Relaxed point defects in CuI (Pnma)

Each is one defect in a periodic cell, named by the atoms that it adds and removes. Nearby atoms may have rearranged, and its site needn't be the most stable one. Unless it was free, the lattice is the bulk crystal's, which may come from another functional.

One interstitial H atom (Cu32HI32, charge +1), loosely relaxed in r2SCAN:
65
Lattice="0 8.3984 -7.0227 0 8.3984 7.0227 14.6588 0 0" pbc="T T T"
Cu 9.56 8.426 -6.358
I 12.075 8.376 -5.4
I 1.138 6.42 -5.12
I 4.785 8.4 -5.144
I 8.539 10.497 -5.134
Cu 6.092 10.476 -4.306
Cu 13.285 6.29 -4.219
Cu 2.321 8.841 -4.18
H 2.608 10.5 -3.61
Cu 12.288 4.255 -2.864
Cu 12.385 8.364 -2.839
Cu 12.377 12.632 -2.834
Cu 8.571 6.323 -2.721
Cu 1.442 10.504 -2.502
I 9.801 4.202 -1.9
I 6.095 6.293 -1.906
I 9.858 8.411 -1.891
I 13.574 10.503 -1.869
I 9.844 12.598 -1.888
I 6.193 2.095 -1.677
I 2.536 4.21 -1.684
I 6.178 10.494 -1.668
I 13.38 6.285 -1.615
I 2.5 8.263 -1.603
I 2.505 12.737 -1.608
I 13.375 14.715 -1.613
Cu 8.684 2.096 -0.709
Cu 5.052 4.235 -0.693
Cu 1.152 6.192 -0.73
Cu 5.061 8.357 -0.684
Cu 8.695 10.5 -0.704
Cu 5.058 12.632 -0.686
Cu 1.144 14.788 -0.726
Cu 13.202 2.101 0.673
Cu 9.553 4.172 0.666
Cu 5.975 6.304 0.696
Cu 9.587 8.43 0.679
Cu 9.586 12.568 0.678
Cu 5.97 14.685 0.696
Cu 13.41 10.503 0.802
I 1.01 2.095 1.317
I 12.066 4.217 1.628
I 12.129 8.392 1.597
I 1.21 10.488 1.616
I 12.119 12.602 1.595
I 8.426 6.302 1.674
I 8.424 14.698 1.667
I 4.807 4.175 1.873
I 1.142 6.153 1.903
I 4.775 8.398 1.868
I 8.545 10.502 1.888
I 4.781 12.588 1.863
Cu 6.08 10.493 2.703
Cu 2.331 3.752 2.839
Cu 13.287 6.295 2.806
Cu 2.247 8.371 2.78
Cu 2.251 12.602 2.771
Cu 12.32 8.356 4.159
Cu 1.359 10.503 4.211
Cu 8.573 6.304 4.313
I 6.091 6.3 5.121
I 9.824 8.406 5.122
I 13.476 10.513 5.089
I 2.515 8.385 5.348
Cu 5.042 8.359 6.334

One interstitial H atom (Cu32HI32, charge -1), loosely relaxed in r2SCAN:
65
Lattice="0 8.3984 -7.0227 0 8.3984 7.0227 14.6588 0 0" pbc="T T T"
H 7.635 8.367 -6.917
Cu 9.31 8.244 -6.378
I 12.026 8.418 -5.419
I 1.1 6.364 -5.208
I 4.808 8.415 -5.139
I 8.656 10.743 -5.011
Cu 6.172 10.501 -4.351
Cu 13.276 6.385 -4.239
Cu 2.296 8.492 -4.237
Cu 12.352 8.411 -2.862
Cu 1.357 10.544 -2.853
Cu 12.277 4.288 -2.79
Cu 12.383 12.671 -2.817
Cu 8.652 6.236 -2.557
I 6.117 6.36 -1.897
I 9.84 8.435 -1.892
I 13.532 10.526 -1.875
I 5.971 2.283 -1.822
I 9.841 4.122 -1.791
I 9.878 12.628 -1.834
I 2.517 8.448 -1.656
I 6.21 10.533 -1.661
I 2.509 12.641 -1.664
I 2.437 4.275 -1.65
I 13.398 6.351 -1.642
I 13.438 14.723 -1.605
Cu 1.258 14.779 -0.86
Cu 1.184 6.387 -0.829
Cu 4.954 4.378 -0.685
Cu 5.067 8.408 -0.693
Cu 8.689 10.524 -0.682
Cu 5.041 12.643 -0.71
Cu 7.892 1.528 -0.319
Cu 9.691 4.369 0.746
Cu 5.954 6.327 0.701
Cu 9.597 8.453 0.666
Cu 9.688 12.486 0.717
Cu 6.075 14.527 0.744
Cu 13.372 2.076 0.781
Cu 13.41 10.541 0.76
I 1.194 2.127 1.578
I 12.187 4.248 1.635
I 12.153 8.422 1.571
I 1.205 10.533 1.581
I 8.414 6.384 1.699
I 12.166 12.619 1.652
I 1.115 6.339 1.815
I 4.79 4.202 1.877
I 4.749 8.411 1.86
I 8.561 10.477 1.927
I 4.712 12.596 1.856
I 8.505 14.479 1.855
Cu 6.076 10.516 2.583
Cu 2.256 4.189 2.79
Cu 13.31 6.34 2.824
Cu 2.204 8.471 2.838
Cu 2.151 12.599 2.825
Cu 12.386 8.368 4.149
Cu 1.288 10.495 4.206
Cu 8.573 6.342 4.362
I 6.067 6.293 5.093
I 9.946 8.407 5.079
I 13.486 10.538 5.157
I 2.528 8.463 5.369
Cu 6.036 8.364 6.63

One interstitial H atom (Cu32HI32, atomic moments summing to 0.8 μB), loosely relaxed in r2SCAN:
65
Lattice="0 8.3984 -7.0227 0 8.3984 7.0227 14.6588 0 0" pbc="T T T"
Cu 9.369 8.301 -6.314
I 12.037 8.414 -5.423
I 1.076 6.348 -5.206
I 4.826 8.424 -5.14
I 8.617 10.647 -5.075
Cu 6.139 10.522 -4.301
Cu 13.249 6.343 -4.226
Cu 2.248 8.473 -4.23
Cu 12.337 8.398 -2.854
Cu 12.278 4.288 -2.797
Cu 1.36 10.543 -2.843
Cu 12.391 12.658 -2.826
Cu 8.597 6.248 -2.55
I 6.088 6.354 -1.894
I 9.829 8.422 -1.884
I 13.529 10.515 -1.868
I 9.861 12.605 -1.876
I 5.999 2.26 -1.804
I 9.808 4.118 -1.811
I 2.512 8.436 -1.661
I 2.502 12.645 -1.653
I 2.455 4.249 -1.644
I 13.394 6.345 -1.634
I 6.196 10.547 -1.646
I 13.42 14.72 -1.605
Cu 1.198 6.359 -0.833
Cu 1.248 14.782 -0.848
Cu 4.948 4.37 -0.668
Cu 5.044 8.41 -0.685
Cu 8.686 10.515 -0.688
Cu 5.015 12.671 -0.701
Cu 8.142 1.581 -0.571
H 7.715 0.103 0.06
Cu 9.689 4.295 0.738
Cu 5.957 6.33 0.709
Cu 9.596 8.446 0.68
Cu 9.668 12.505 0.681
Cu 13.387 2.09 0.786
Cu 13.405 10.531 0.779
Cu 6.054 14.599 0.776
I 1.203 2.124 1.585
I 12.173 4.239 1.63
I 12.13 8.426 1.61
I 1.202 10.522 1.586
I 12.133 12.611 1.645
I 8.427 6.344 1.69
I 1.089 6.316 1.808
I 8.494 14.529 1.825
I 4.792 4.21 1.893
I 4.74 8.402 1.872
I 8.56 10.496 1.918
I 4.727 12.605 1.869
Cu 6.072 10.504 2.571
Cu 2.251 4.19 2.804
Cu 13.296 6.331 2.822
Cu 2.171 8.442 2.843
Cu 2.149 12.587 2.828
Cu 12.417 8.391 4.174
Cu 1.304 10.477 4.205
Cu 8.579 6.315 4.331
I 6.101 6.331 5.145
I 9.92 8.395 5.104
I 13.494 10.548 5.166
I 2.533 8.453 5.375
Cu 6.091 8.452 6.654
